Relaxed structures: Fd-3m C(100) on P42/nmc ZrO2(001)

2 cells of C(100) on 1 of ZrO2(001), with [010] along [100]; the film is strained by +1.0% and +1.0% in the plane and −0.2% along its normal. The learned potential PET-MAD placed the film on the substrate, for up to three pairs of terminations. DFT then relaxed up to 6 Å on each side of the interface, with the rest of the substrate held and the rest of the film rigid, and the same atoms of each slab alone.

The strained slab of Fd-3m C(100) alone (C32H4), relaxed in r2SCAN+rVV10:
36
Lattice="3.5958 0 0 0 3.5958 0 0 0 28" pbc="T T F"
C 1.408 0.706 6.943
C 0.426 3.319 6.942
C 2.715 0.214 7.606
C 0.917 2.013 7.606
C 3.55 1.178 8.55
C 1.88 2.847 8.55
C 0.917 0.214 9.42
C 2.715 2.013 9.473
C 1.812 1.109 10.333
C 0.023 2.916 10.333
C 2.715 0.214 11.221
C 0.917 2.012 11.221
C 0.018 1.113 12.109
C 1.816 2.911 12.109
C 0.917 0.214 12.997
C 2.715 2.012 12.997
C 1.816 1.113 13.885
C 0.018 2.911 13.885
C 2.715 0.214 14.774
C 0.917 2.012 14.774
C 0.018 1.113 15.662
C 1.816 2.911 15.662
C 0.917 0.214 16.546
C 2.715 2.012 16.546
C 1.816 1.113 17.432
C 0.018 2.911 17.432
C 2.714 0.213 18.313
C 0.916 2.011 18.313
C 0.015 1.11 19.211
C 1.813 2.908 19.211
C 1.023 0.319 20.044
C 2.821 2.117 20.044
H 1.733 1.031 20.303
H 3.531 2.829 20.303
H 0.736 0.028 21.055
H 2.534 1.826 21.055
